Relaxed structures from a DFT study of these cases:
- a 2-atom Cu cluster on bare RuAl(110)
- a single Cu adatom on bare RuAl(110)
- a 3-atom Cu cluster on bare RuAl(110)
- a 4-atom Cu cluster on bare RuAl(110)
- a 5-atom Cu cluster on bare RuAl(110)
- a 6-atom Cu cluster on bare RuAl(110)

They can include metastable forms and reference structures, such as a clean host or a free molecule. Learned potentials proposed many of the starting structures, and made any amorphous part.

A slab (Al32Cu3Ru32, net moment 0.1 μB), relaxed in r2SCAN+rVV10 with the first 32 atoms held:
67
Lattice="11.9071 0 0 -5.9535 8.4196 0 0 0 24.8" pbc="T T F"
Al 1.488 0 2
Al 4.465 0 2
Al 7.442 0 2
Al 10.419 0 2
Ru 0 2.105 2
Ru 2.977 2.105 2
Ru 5.954 2.105 2
Ru 8.93 2.105 2
Al -1.488 4.21 2
Al 1.488 4.21 2
Al 4.465 4.21 2
Al 7.442 4.21 2
Ru -2.977 6.315 2
Ru 0 6.315 2
Ru 2.977 6.315 2
Ru 5.954 6.315 2
Ru 0 0 4.105
Ru 2.977 0 4.105
Ru 5.954 0 4.105
Ru 8.93 0 4.105
Al -1.488 2.105 4.105
Al 1.488 2.105 4.105
Al 4.465 2.105 4.105
Al 7.442 2.105 4.105
Ru -2.977 4.21 4.105
Ru 0 4.21 4.105
Ru 2.977 4.21 4.105
Ru 5.954 4.21 4.105
Al -4.465 6.315 4.105
Al -1.488 6.315 4.105
Al 1.488 6.315 4.105
Al 4.465 6.315 4.105
Al 7.444 0.011 6.182
Al 10.417 0.011 6.181
Ru 0.005 2.103 6.204
Ru 2.977 2.1 6.188
Ru 5.949 2.102 6.204
Ru 8.931 2.121 6.216
Al -1.461 4.213 6.189
Al 1.502 4.206 6.166
Al 4.452 4.206 6.167
Al 7.414 4.213 6.189
Ru -2.977 6.305 6.218
Ru 0.024 6.316 6.184
Ru 2.977 6.324 6.187
Ru 5.93 6.316 6.184
Al -4.464 8.414 6.206
Al -1.49 8.414 6.205
Ru 5.999 0.031 8.298
Ru 8.932 0.017 8.283
Ru 11.86 0.029 8.298
Al 1.529 2.042 8.287
Al 4.424 2.045 8.288
Al -1.493 2.157 8.313
Al 7.448 2.155 8.313
Ru 0.092 4.176 8.319
Ru 2.975 4.193 8.279
Ru 5.864 4.175 8.319
Ru -2.977 4.258 8.31
Al -1.342 6.314 8.265
Al 1.513 6.322 8.286
Al 4.44 6.317 8.286
Al 7.296 6.315 8.264
Ru -2.976 8.323 8.338
Cu -2.977 6.283 10.046
Cu -1.574 4.268 10.248
Cu 7.53 4.267 10.25

A slab (Al32Cu3Ru32), relaxed in RPBE with the first 32 atoms held:
67
Lattice="11.9071 0 0 -5.9535 8.4196 0 0 0 24.8" pbc="T T F"
Al 1.488 0 2
Al 4.465 0 2
Al 7.442 0 2
Al 10.419 0 2
Ru 0 2.105 2
Ru 2.977 2.105 2
Ru 5.954 2.105 2
Ru 8.93 2.105 2
Al -1.488 4.21 2
Al 1.488 4.21 2
Al 4.465 4.21 2
Al 7.442 4.21 2
Ru -2.977 6.315 2
Ru 0 6.315 2
Ru 2.977 6.315 2
Ru 5.954 6.315 2
Ru 0 0 4.105
Ru 2.977 0 4.105
Ru 5.954 0 4.105
Ru 8.93 0 4.105
Al -1.488 2.105 4.105
Al 1.488 2.105 4.105
Al 4.465 2.105 4.105
Al 7.442 2.105 4.105
Ru -2.977 4.21 4.105
Ru 0 4.21 4.105
Ru 2.977 4.21 4.105
Ru 5.954 4.21 4.105
Al -4.465 6.315 4.105
Al -1.488 6.315 4.105
Al 1.488 6.315 4.105
Al 4.465 6.315 4.105
Al 7.444 0.01 6.235
Al 10.417 0.01 6.234
Ru 2.977 2.098 6.237
Al 1.499 4.206 6.218
Al 4.455 4.206 6.219
Ru 0.021 6.314 6.232
Ru 2.977 6.322 6.236
Ru 5.933 6.314 6.232
Ru 0.005 2.105 6.254
Ru 5.949 2.105 6.253
Ru 8.93 2.121 6.261
Al -1.474 4.213 6.254
Al 7.428 4.213 6.254
Ru -2.977 6.305 6.263
Al -4.462 8.414 6.256
Al -1.491 8.414 6.256
Ru 5.988 0.027 8.387
Ru 8.931 0.009 8.374
Ru 11.871 0.027 8.387
Al 1.53 2.049 8.405
Al -1.498 2.144 8.427
Al 4.423 2.051 8.406
Al 7.453 2.142 8.427
Ru 0.081 4.173 8.411
Ru 2.976 4.197 8.366
Ru 5.875 4.172 8.411
Ru -2.978 4.253 8.447
Al -1.361 6.306 8.371
Al 1.509 6.319 8.404
Al 4.445 6.317 8.404
Al 7.314 6.307 8.371
Ru -2.977 8.334 8.432
Cu -2.977 6.32 10.247
Cu -1.563 4.207 10.448
Cu 7.517 4.207 10.45

A slab (Al32Cu3Ru32, net moment 0.3 μB), relaxed in r2SCAN+rVV10 with the first 32 atoms held:
67
Lattice="11.9071 0 0 -5.9535 8.4196 0 0 0 24.8" pbc="T T F"
Al 1.488 0 2
Al 4.465 0 2
Al 7.442 0 2
Al 10.419 0 2
Ru 0 2.105 2
Ru 2.977 2.105 2
Ru 5.954 2.105 2
Ru 8.93 2.105 2
Al -1.488 4.21 2
Al 1.488 4.21 2
Al 4.465 4.21 2
Al 7.442 4.21 2
Ru -2.977 6.315 2
Ru 0 6.315 2
Ru 2.977 6.315 2
Ru 5.954 6.315 2
Ru 0 0 4.105
Ru 2.977 0 4.105
Ru 5.954 0 4.105
Ru 8.93 0 4.105
Al -1.488 2.105 4.105
Al 1.488 2.105 4.105
Al 4.465 2.105 4.105
Al 7.442 2.105 4.105
Ru -2.977 4.21 4.105
Ru 0 4.21 4.105
Ru 2.977 4.21 4.105
Ru 5.954 4.21 4.105
Al -4.465 6.315 4.105
Al -1.488 6.315 4.105
Al 1.488 6.315 4.105
Al 4.465 6.315 4.105
Al 4.466 0.007 6.191
Al 7.442 0.007 6.191
Ru 0 2.092 6.186
Ru 2.971 2.101 6.201
Ru 5.954 2.117 6.214
Ru 8.936 2.101 6.201
Al -1.473 4.21 6.173
Al 1.473 4.21 6.174
Al 4.43 4.21 6.17
Al 7.477 4.21 6.17
Ru -2.971 6.319 6.201
Ru 0 6.328 6.185
Ru 2.972 6.319 6.201
Ru 5.954 6.303 6.212
Al -4.465 8.413 6.191
Al 4.465 8.413 6.191
Ru 5.954 4.218 8.247
Ru 5.954 0.002 8.293
Al -1.475 2.101 8.285
Al 1.475 2.102 8.285
Al 4.444 2.112 8.312
Al 7.464 2.113 8.312
Ru -2.941 4.208 8.33
Ru 0 4.209 8.285
Ru 2.942 4.208 8.33
Al -4.441 6.304 8.314
Al -1.477 6.315 8.284
Al 1.476 6.314 8.284
Al 4.441 6.305 8.314
Ru -2.977 8.418 8.296
Ru 2.976 8.418 8.296
Ru 5.954 8.412 8.293
Cu 4.572 4.142 10.211
Cu 7.336 4.143 10.211
Cu 5.954 4.068 12.058

A slab (Al32Cu3Ru32), relaxed in RPBE with the first 32 atoms held:
67
Lattice="11.9071 0 0 -5.9535 8.4196 0 0 0 24.8" pbc="T T F"
Al 1.488 0 2
Al 4.465 0 2
Al 7.442 0 2
Al 10.419 0 2
Ru 0 2.105 2
Ru 2.977 2.105 2
Ru 5.954 2.105 2
Ru 8.93 2.105 2
Al -1.488 4.21 2
Al 1.488 4.21 2
Al 4.465 4.21 2
Al 7.442 4.21 2
Ru -2.977 6.315 2
Ru 0 6.315 2
Ru 2.977 6.315 2
Ru 5.954 6.315 2
Ru 0 0 4.105
Ru 2.977 0 4.105
Ru 5.954 0 4.105
Ru 8.93 0 4.105
Al -1.488 2.105 4.105
Al 1.488 2.105 4.105
Al 4.465 2.105 4.105
Al 7.442 2.105 4.105
Ru -2.977 4.21 4.105
Ru 0 4.21 4.105
Ru 2.977 4.21 4.105
Ru 5.954 4.21 4.105
Al -4.465 6.315 4.105
Al -1.488 6.315 4.105
Al 1.488 6.315 4.105
Al 4.465 6.315 4.105
Al 4.468 0.007 6.242
Al 7.44 0.007 6.242
Ru 0 2.097 6.235
Ru 2.97 2.101 6.25
Ru 8.937 2.101 6.25
Al -1.48 4.21 6.226
Al 1.48 4.21 6.226
Al 4.44 4.21 6.234
Al 7.467 4.21 6.234
Ru -2.97 6.319 6.249
Ru 0 6.323 6.235
Ru 2.97 6.319 6.249
Al -4.467 8.413 6.242
Al 4.467 8.413 6.242
Ru 5.954 2.116 6.256
Ru 5.954 6.304 6.254
Ru 5.954 0.005 8.383
Al -1.476 2.099 8.404
Al 1.476 2.1 8.404
Al 4.448 2.113 8.427
Al 7.459 2.113 8.427
Ru -2.944 4.208 8.432
Ru 0 4.209 8.374
Ru 2.945 4.208 8.432
Ru 5.954 4.215 8.364
Al -4.446 6.304 8.427
Al -1.477 6.317 8.404
Al 1.478 6.317 8.404
Al 4.446 6.304 8.427
Ru -2.977 8.418 8.382
Ru 2.977 8.418 8.382
Ru 5.954 8.41 8.383
Cu 4.584 4.151 10.422
Cu 7.324 4.152 10.422
Cu 5.954 4.129 12.386

A slab (Al32Cu4Ru32), relaxed in PBEsol with the first 32 atoms held:
68
Lattice="11.9071 0 0 -5.9535 8.4196 0 0 0 24.8" pbc="T T F"
Al 1.488 0 2
Al 4.465 0 2
Al 7.442 0 2
Al 10.419 0 2
Ru 0 2.105 2
Ru 2.977 2.105 2
Ru 5.954 2.105 2
Ru 8.93 2.105 2
Al -1.488 4.21 2
Al 1.488 4.21 2
Al 4.465 4.21 2
Al 7.442 4.21 2
Ru -2.977 6.315 2
Ru 0 6.315 2
Ru 2.977 6.315 2
Ru 5.954 6.315 2
Ru 0 0 4.105
Ru 2.977 0 4.105
Ru 5.954 0 4.105
Ru 8.93 0 4.105
Al -1.488 2.105 4.105
Al 1.488 2.105 4.105
Al 4.465 2.105 4.105
Al 7.442 2.105 4.105
Ru -2.977 4.21 4.105
Ru 0 4.21 4.105
Ru 2.977 4.21 4.105
Ru 5.954 4.21 4.105
Al -4.465 6.315 4.105
Al -1.488 6.315 4.105
Al 1.488 6.315 4.105
Al 4.465 6.315 4.105
Al 1.488 0.002 6.163
Al 4.458 0.011 6.174
Al 7.442 0.002 6.228
Al 10.426 0.01 6.174
Ru 0.007 2.108 6.215
Ru 2.969 2.108 6.215
Ru 5.961 2.102 6.215
Ru 8.923 2.103 6.215
Al -1.495 4.2 6.173
Al 1.488 4.208 6.229
Al 4.473 4.2 6.173
Al 7.442 4.208 6.164
Ru -2.988 6.315 6.183
Ru -0.036 6.315 6.168
Ru 3.012 6.314 6.168
Ru 5.965 6.314 6.183
Al 1.488 6.313 8.093
Ru 0.035 0.027 8.247
Ru 2.943 0.027 8.247
Ru 5.983 4.182 8.247
Ru 8.9 4.182 8.247
Al 7.442 2.03 8.344
Al 4.465 2.103 8.327
Al 10.419 2.102 8.327
Al 1.489 2.184 8.343
Ru -0.098 4.246 8.335
Ru 3.075 4.246 8.335
Al -1.585 6.317 8.312
Al 4.562 6.317 8.312
Al 7.442 6.312 8.304
Ru -0.093 8.384 8.335
Ru 3.07 8.384 8.334
Cu 0.192 6.314 10.071
Cu 2.785 6.315 10.071
Cu 7.442 0.003 10.229
Cu 1.488 4.206 10.225

A slab (Al32Cu4Ru32), relaxed in PBEsol with the first 32 atoms held:
68
Lattice="11.9071 0 0 -5.9535 8.4196 0 0 0 24.8" pbc="T T F"
Al 1.488 0 2
Al 4.465 0 2
Al 7.442 0 2
Al 10.419 0 2
Ru 0 2.105 2
Ru 2.977 2.105 2
Ru 5.954 2.105 2
Ru 8.93 2.105 2
Al -1.488 4.21 2
Al 1.488 4.21 2
Al 4.465 4.21 2
Al 7.442 4.21 2
Ru -2.977 6.315 2
Ru 0 6.315 2
Ru 2.977 6.315 2
Ru 5.954 6.315 2
Ru 0 0 4.105
Ru 2.977 0 4.105
Ru 5.954 0 4.105
Ru 8.93 0 4.105
Al -1.488 2.105 4.105
Al 1.488 2.105 4.105
Al 4.465 2.105 4.105
Al 7.442 2.105 4.105
Ru -2.977 4.21 4.105
Ru 0 4.21 4.105
Ru 2.977 4.21 4.105
Ru 5.954 4.21 4.105
Al -4.465 6.315 4.105
Al -1.488 6.315 4.105
Al 1.488 6.315 4.105
Al 4.465 6.315 4.105
Al 1.499 0.007 6.14
Al -1.506 4.199 6.126
Al 4.452 0.009 6.174
Ru 0.008 2.113 6.221
Ru 2.972 2.118 6.21
Ru 5.953 2.11 6.208
Ru 8.93 2.083 6.216
Al 1.496 4.22 6.227
Al 4.47 4.216 6.161
Al 7.45 4.198 6.181
Ru -2.979 6.312 6.188
Ru -0.026 6.308 6.193
Ru 2.978 6.323 6.217
Ru 5.983 6.313 6.182
Al 1.463 8.415 6.172
Al 4.493 8.416 6.195
Ru 2.909 0.017 8.243
Ru -2.911 4.191 8.241
Ru 5.947 4.168 8.247
Ru 0.142 0.018 8.287
Ru 5.927 0.034 8.281
Al 10.418 1.995 8.347
Al 4.433 2.083 8.34
Ru -0.173 4.193 8.265
Ru 3.097 4.268 8.332
Al 7.466 6.239 8.317
Al 1.36 6.277 8.288
Al -1.525 6.394 8.322
Al 4.604 6.352 8.277
Ru 2.932 8.378 8.281
Al 7.461 2.111 8.358
Al 1.507 2.223 8.356
Cu 1.454 4.333 10.119
Cu 2.983 6.243 10.099
Cu 4.408 8.248 10.166
Cu 1.587 8.27 10.251

A slab (Al32Cu4Ru32), relaxed in PBEsol with the first 32 atoms held:
68
Lattice="11.9071 0 0 -5.9535 8.4196 0 0 0 24.8" pbc="T T F"
Al 1.488 0 2
Al 4.465 0 2
Al 7.442 0 2
Al 10.419 0 2
Ru 0 2.105 2
Ru 2.977 2.105 2
Ru 5.954 2.105 2
Ru 8.93 2.105 2
Al -1.488 4.21 2
Al 1.488 4.21 2
Al 4.465 4.21 2
Al 7.442 4.21 2
Ru -2.977 6.315 2
Ru 0 6.315 2
Ru 2.977 6.315 2
Ru 5.954 6.315 2
Ru 0 0 4.105
Ru 2.977 0 4.105
Ru 5.954 0 4.105
Ru 8.93 0 4.105
Al -1.488 2.105 4.105
Al 1.488 2.105 4.105
Al 4.465 2.105 4.105
Al 7.442 2.105 4.105
Ru -2.977 4.21 4.105
Ru 0 4.21 4.105
Ru 2.977 4.21 4.105
Ru 5.954 4.21 4.105
Al -4.465 6.315 4.105
Al -1.488 6.315 4.105
Al 1.488 6.315 4.105
Al 4.465 6.315 4.105
Al 1.488 0.001 6.162
Al 4.458 0.01 6.172
Al 7.442 0.002 6.231
Al 10.426 0.01 6.173
Ru 0.007 2.108 6.216
Ru 2.969 2.108 6.216
Ru 5.961 2.102 6.216
Ru 8.923 2.102 6.216
Al -1.495 4.2 6.172
Al 1.488 4.208 6.231
Al 4.472 4.2 6.173
Al 7.442 4.209 6.162
Ru -2.988 6.315 6.183
Ru -0.036 6.315 6.168
Ru 3.012 6.315 6.169
Ru 5.964 6.315 6.183
Al 1.486 6.315 8.093
Ru 0.035 0.029 8.247
Ru 2.944 0.03 8.246
Ru 5.988 4.181 8.247
Ru 8.898 4.18 8.246
Al 7.441 2.023 8.346
Al 4.465 2.107 8.329
Al 10.419 2.102 8.329
Al 1.488 2.187 8.346
Ru -0.102 4.247 8.336
Ru 3.076 4.248 8.335
Al -4.464 6.315 8.303
Al -1.589 6.315 8.311
Al 4.567 6.315 8.313
Ru -0.102 8.383 8.336
Ru 3.076 8.381 8.335
Cu 0.189 6.315 10.069
Cu 2.785 6.315 10.069
Cu 7.44 0.002 10.223
Cu 1.487 4.208 10.223

A slab (Al32Cu4Ru32), relaxed in PBEsol with the first 32 atoms held:
68
Lattice="11.9071 0 0 -5.9535 8.4196 0 0 0 24.8" pbc="T T F"
Al 1.488 0 2
Al 4.465 0 2
Al 7.442 0 2
Al 10.419 0 2
Ru 0 2.105 2
Ru 2.977 2.105 2
Ru 5.954 2.105 2
Ru 8.93 2.105 2
Al -1.488 4.21 2
Al 1.488 4.21 2
Al 4.465 4.21 2
Al 7.442 4.21 2
Ru -2.977 6.315 2
Ru 0 6.315 2
Ru 2.977 6.315 2
Ru 5.954 6.315 2
Ru 0 0 4.105
Ru 2.977 0 4.105
Ru 5.954 0 4.105
Ru 8.93 0 4.105
Al -1.488 2.105 4.105
Al 1.488 2.105 4.105
Al 4.465 2.105 4.105
Al 7.442 2.105 4.105
Ru -2.977 4.21 4.105
Ru 0 4.21 4.105
Ru 2.977 4.21 4.105
Ru 5.954 4.21 4.105
Al -4.465 6.315 4.105
Al -1.488 6.315 4.105
Al 1.488 6.315 4.105
Al 4.465 6.315 4.105
Al 7.443 0.007 6.182
Al 10.418 0.007 6.182
Ru 0.007 2.097 6.198
Ru 2.977 2.111 6.182
Ru 5.946 2.097 6.199
Ru 8.93 2.114 6.197
Al -1.452 4.209 6.176
Al 1.496 4.213 6.17
Al 4.458 4.213 6.17
Al 7.406 4.209 6.177
Ru -2.977 6.296 6.209
Ru 0.014 6.321 6.193
Ru 2.977 6.326 6.191
Ru 5.939 6.321 6.193
Al -4.455 8.417 6.193
Al -1.498 8.417 6.193
Ru 8.93 4.162 8.218
Ru -0.014 0.031 8.264
Ru 5.967 0.031 8.264
Ru 8.93 0.02 8.258
Al -1.472 2.122 8.331
Al 1.52 2.089 8.309
Al 4.434 2.09 8.309
Al 7.426 2.122 8.331
Ru 0.043 4.194 8.313
Ru 2.976 4.213 8.255
Ru 5.91 4.195 8.313
Al -1.417 6.326 8.29
Al 1.496 6.325 8.319
Al 4.456 6.325 8.318
Al 7.371 6.327 8.289
Ru -2.976 8.394 8.301
Cu -1.598 4.611 10.199
Cu 7.551 4.609 10.199
Cu -2.977 6.704 10.171
Cu -2.978 5.235 12.014

A slab (Al32Cu4Ru32, net moment 0.8 μB), relaxed in r2SCAN+rVV10 with the first 32 atoms held:
68
Lattice="11.9071 0 0 -5.9535 8.4196 0 0 0 24.8" pbc="T T F"
Al 1.488 0 2
Al 4.465 0 2
Al 7.442 0 2
Al 10.419 0 2
Ru 0 2.105 2
Ru 2.977 2.105 2
Ru 5.954 2.105 2
Ru 8.93 2.105 2
Al -1.488 4.21 2
Al 1.488 4.21 2
Al 4.465 4.21 2
Al 7.442 4.21 2
Ru -2.977 6.315 2
Ru 0 6.315 2
Ru 2.977 6.315 2
Ru 5.954 6.315 2
Ru 0 0 4.105
Ru 2.977 0 4.105
Ru 5.954 0 4.105
Ru 8.93 0 4.105
Al -1.488 2.105 4.105
Al 1.488 2.105 4.105
Al 4.465 2.105 4.105
Al 7.442 2.105 4.105
Ru -2.977 4.21 4.105
Ru 0 4.21 4.105
Ru 2.977 4.21 4.105
Ru 5.954 4.21 4.105
Al -4.465 6.315 4.105
Al -1.488 6.315 4.105
Al 1.488 6.315 4.105
Al 4.465 6.315 4.105
Al 4.461 0.01 6.178
Al 7.442 0.004 6.227
Al 10.423 0.01 6.179
Ru 0.008 2.103 6.218
Ru 2.969 2.103 6.218
Ru 5.961 2.107 6.218
Ru 8.923 2.107 6.218
Al -1.493 4.2 6.178
Al 1.488 4.206 6.226
Al 4.47 4.2 6.179
Al 7.442 4.211 6.163
Ru -2.985 6.315 6.192
Ru -0.032 6.315 6.174
Ru 3.009 6.315 6.174
Ru 5.962 6.315 6.192
Al -4.465 8.418 6.163
Al 1.488 6.315 8.093
Ru 0.034 0.026 8.274
Ru 2.944 0.027 8.273
Al 7.442 2.023 8.33
Al -1.488 2.104 8.304
Al 4.465 2.106 8.304
Al 1.488 2.187 8.33
Ru 5.988 4.184 8.274
Ru 8.897 4.183 8.273
Al -4.465 6.315 8.295
Al -1.575 6.315 8.299
Al 4.552 6.315 8.299
Ru -0.091 4.244 8.357
Ru 3.066 4.245 8.357
Ru -0.091 8.385 8.357
Ru 3.066 8.385 8.357
Cu 0.2 6.315 10.08
Cu 2.776 6.315 10.079
Cu 7.441 0.013 10.265
Cu 1.488 4.196 10.265

A slab (Al32Cu4Ru32), relaxed in RPBE with the first 32 atoms held:
68
Lattice="11.9071 0 0 -5.9535 8.4196 0 0 0 24.8" pbc="T T F"
Al 1.488 0 2
Al 4.465 0 2
Al 7.442 0 2
Al 10.419 0 2
Ru 0 2.105 2
Ru 2.977 2.105 2
Ru 5.954 2.105 2
Ru 8.93 2.105 2
Al -1.488 4.21 2
Al 1.488 4.21 2
Al 4.465 4.21 2
Al 7.442 4.21 2
Ru -2.977 6.315 2
Ru 0 6.315 2
Ru 2.977 6.315 2
Ru 5.954 6.315 2
Ru 0 0 4.105
Ru 2.977 0 4.105
Ru 5.954 0 4.105
Ru 8.93 0 4.105
Al -1.488 2.105 4.105
Al 1.488 2.105 4.105
Al 4.465 2.105 4.105
Al 7.442 2.105 4.105
Ru -2.977 4.21 4.105
Ru 0 4.21 4.105
Ru 2.977 4.21 4.105
Ru 5.954 4.21 4.105
Al -4.465 6.315 4.105
Al -1.488 6.315 4.105
Al 1.488 6.315 4.105
Al 4.465 6.315 4.105
Al 1.488 0 6.22
Al 4.465 0.009 6.235
Al 10.419 0.009 6.235
Al -1.488 4.201 6.235
Al 4.465 4.201 6.235
Al 7.442 4.21 6.22
Ru -2.984 6.315 6.236
Ru -0.028 6.315 6.225
Ru 3.004 6.315 6.225
Ru 5.961 6.315 6.236
Al 7.442 0.002 6.284
Ru 0.006 2.106 6.263
Ru 2.971 2.106 6.263
Ru 5.959 2.104 6.263
Ru 8.925 2.104 6.263
Al 1.488 4.208 6.284
Al 1.488 6.315 8.214
Ru 0.027 0.022 8.365
Ru 2.95 0.023 8.365
Al 7.442 2.042 8.431
Al -1.488 2.105 8.42
Al 4.465 2.106 8.42
Al 1.488 2.168 8.431
Ru 5.981 4.188 8.365
Ru 8.903 4.187 8.365
Al -4.465 6.315 8.402
Al -1.57 6.315 8.404
Al 4.547 6.315 8.404
Ru -0.072 4.238 8.464
Ru 3.048 4.238 8.464
Ru -0.072 8.392 8.464
Ru 3.048 8.392 8.464
Cu 0.169 6.315 10.275
Cu 2.808 6.315 10.275
Cu 7.442 0.09 10.47
Cu 1.488 4.119 10.469

A slab (Al32Cu4Ru32), relaxed in r2SCAN+rVV10 with the first 32 atoms held:
68
Lattice="11.9071 0 0 -5.9535 8.4196 0 0 0 24.8" pbc="T T F"
Al 1.488 0 2
Al 4.465 0 2
Al 7.442 0 2
Al 10.419 0 2
Ru 0 2.105 2
Ru 2.977 2.105 2
Ru 5.954 2.105 2
Ru 8.93 2.105 2
Al -1.488 4.21 2
Al 1.488 4.21 2
Al 4.465 4.21 2
Al 7.442 4.21 2
Ru -2.977 6.315 2
Ru 0 6.315 2
Ru 2.977 6.315 2
Ru 5.954 6.315 2
Ru 0 0 4.105
Ru 2.977 0 4.105
Ru 5.954 0 4.105
Ru 8.93 0 4.105
Al -1.488 2.105 4.105
Al 1.488 2.105 4.105
Al 4.465 2.105 4.105
Al 7.442 2.105 4.105
Ru -2.977 4.21 4.105
Ru 0 4.21 4.105
Ru 2.977 4.21 4.105
Ru 5.954 4.21 4.105
Al -4.465 6.315 4.105
Al -1.488 6.315 4.105
Al 1.488 6.315 4.105
Al 4.465 6.315 4.105
Al 7.441 0.006 6.187
Al 10.42 0.006 6.187
Ru 0.005 2.098 6.201
Ru 2.977 2.11 6.183
Ru 5.949 2.098 6.2
Ru 8.93 2.113 6.207
Al -1.454 4.209 6.176
Al 1.499 4.213 6.175
Al 4.455 4.213 6.175
Al 7.407 4.209 6.177
Ru -2.977 6.298 6.215
Ru 0.013 6.32 6.198
Ru 2.977 6.329 6.196
Ru 5.941 6.32 6.198
Al -4.458 8.418 6.197
Al -1.495 8.418 6.197
Ru -0.011 0.027 8.298
Ru 5.965 0.028 8.298
Ru 8.93 0.017 8.287
Al -1.469 2.119 8.312
Al 1.52 2.09 8.285
Al 4.433 2.09 8.285
Al 7.423 2.119 8.312
Ru 0.04 4.191 8.337
Ru 2.977 4.214 8.282
Ru 5.914 4.191 8.337
Ru 8.93 4.162 8.253
Al -1.419 6.32 8.278
Al 1.495 6.321 8.3
Al 4.459 6.321 8.3
Al 7.373 6.32 8.278
Ru -2.977 8.392 8.326
Cu -1.588 4.607 10.225
Cu 7.542 4.607 10.225
Cu -2.977 6.673 10.175
Cu -2.977 5.219 12.037

A slab (Al32Cu4Ru32), relaxed in RPBE with the first 32 atoms held:
68
Lattice="11.9071 0 0 -5.9535 8.4196 0 0 0 24.8" pbc="T T F"
Al 1.488 0 2
Al 4.465 0 2
Al 7.442 0 2
Al 10.419 0 2
Ru 0 2.105 2
Ru 2.977 2.105 2
Ru 5.954 2.105 2
Ru 8.93 2.105 2
Al -1.488 4.21 2
Al 1.488 4.21 2
Al 4.465 4.21 2
Al 7.442 4.21 2
Ru -2.977 6.315 2
Ru 0 6.315 2
Ru 2.977 6.315 2
Ru 5.954 6.315 2
Ru 0 0 4.105
Ru 2.977 0 4.105
Ru 5.954 0 4.105
Ru 8.93 0 4.105
Al -1.488 2.105 4.105
Al 1.488 2.105 4.105
Al 4.465 2.105 4.105
Al 7.442 2.105 4.105
Ru -2.977 4.21 4.105
Ru 0 4.21 4.105
Ru 2.977 4.21 4.105
Ru 5.954 4.21 4.105
Al -4.465 6.315 4.105
Al -1.488 6.315 4.105
Al 1.488 6.315 4.105
Al 4.465 6.315 4.105
Al 7.442 0.006 6.24
Al 10.418 0.006 6.24
Ru 0.007 2.099 6.248
Ru 2.977 2.112 6.232
Ru 5.947 2.099 6.248
Ru 8.93 2.111 6.247
Al -1.463 4.208 6.238
Al 1.492 4.214 6.225
Al 4.462 4.214 6.225
Al 7.417 4.208 6.238
Ru 2.977 6.324 6.245
Al -4.456 8.418 6.247
Al -1.498 8.418 6.247
Ru -2.977 6.3 6.261
Ru 0.008 6.32 6.25
Ru 5.945 6.32 6.25
Ru -0.001 0.023 8.384
Ru 5.955 0.023 8.384
Ru 8.93 0.014 8.379
Al -1.471 2.112 8.424
Al 1.518 2.095 8.403
Al 4.435 2.096 8.403
Al 7.425 2.112 8.424
Ru 0.037 4.196 8.434
Ru 2.977 4.219 8.369
Ru 5.917 4.196 8.434
Ru 8.93 4.159 8.36
Al -1.442 6.315 8.406
Al 1.491 6.326 8.422
Al 4.462 6.325 8.422
Al 7.396 6.315 8.406
Ru -2.977 8.402 8.417
Cu -1.599 4.597 10.425
Cu 7.553 4.597 10.425
Cu -2.977 6.777 10.405
Cu -2.976 5.289 12.332

A slab (Al32Cu5Ru32), relaxed in PBEsol with the first 32 atoms held:
69
Lattice="11.9071 0 0 -5.9535 8.4196 0 0 0 24.8" pbc="T T F"
Al 1.488 0 2
Al 4.465 0 2
Al 7.442 0 2
Al 10.419 0 2
Ru 0 2.105 2
Ru 2.977 2.105 2
Ru 5.954 2.105 2
Ru 8.93 2.105 2
Al -1.488 4.21 2
Al 1.488 4.21 2
Al 4.465 4.21 2
Al 7.442 4.21 2
Ru -2.977 6.315 2
Ru 0 6.315 2
Ru 2.977 6.315 2
Ru 5.954 6.315 2
Ru 0 0 4.105
Ru 2.977 0 4.105
Ru 5.954 0 4.105
Ru 8.93 0 4.105
Al -1.488 2.105 4.105
Al 1.488 2.105 4.105
Al 4.465 2.105 4.105
Al 7.442 2.105 4.105
Ru -2.977 4.21 4.105
Ru 0 4.21 4.105
Ru 2.977 4.21 4.105
Ru 5.954 4.21 4.105
Al -4.465 6.315 4.105
Al -1.488 6.315 4.105
Al 1.488 6.315 4.105
Al 4.465 6.315 4.105
Al 7.456 0.013 6.161
Al 10.404 0.012 6.163
Ru 0 2.105 6.22
Ru 2.976 2.08 6.217
Ru 5.954 2.105 6.216
Ru 8.931 2.13 6.217
Al -1.464 4.217 6.183
Al 1.503 4.198 6.163
Al 4.451 4.197 6.161
Al 7.417 4.217 6.185
Ru -2.977 6.315 6.213
Ru 0.032 6.315 6.187
Ru 2.977 6.315 6.185
Ru 5.921 6.314 6.187
Al -4.489 8.412 6.183
Al -1.464 8.412 6.184
Ru 8.925 0.015 8.245
Ru 2.982 4.196 8.244
Ru 6.034 0.023 8.289
Ru 11.833 0.025 8.286
Ru 0.076 4.185 8.286
Ru 5.871 4.187 8.289
Ru -2.975 4.269 8.271
Al -1.355 6.314 8.282
Al 1.52 6.311 8.316
Al 4.434 6.321 8.316
Al 7.308 6.314 8.282
Ru -2.978 8.36 8.271
Al -1.504 2.149 8.358
Al 1.505 2.061 8.358
Al 4.452 2.054 8.353
Al 7.455 2.155 8.353
Cu -2.978 6.314 10.133
Cu -1.591 4.27 10.214
Cu 7.54 4.279 10.211
Cu -1.589 8.348 10.212
Cu -4.361 8.36 10.215
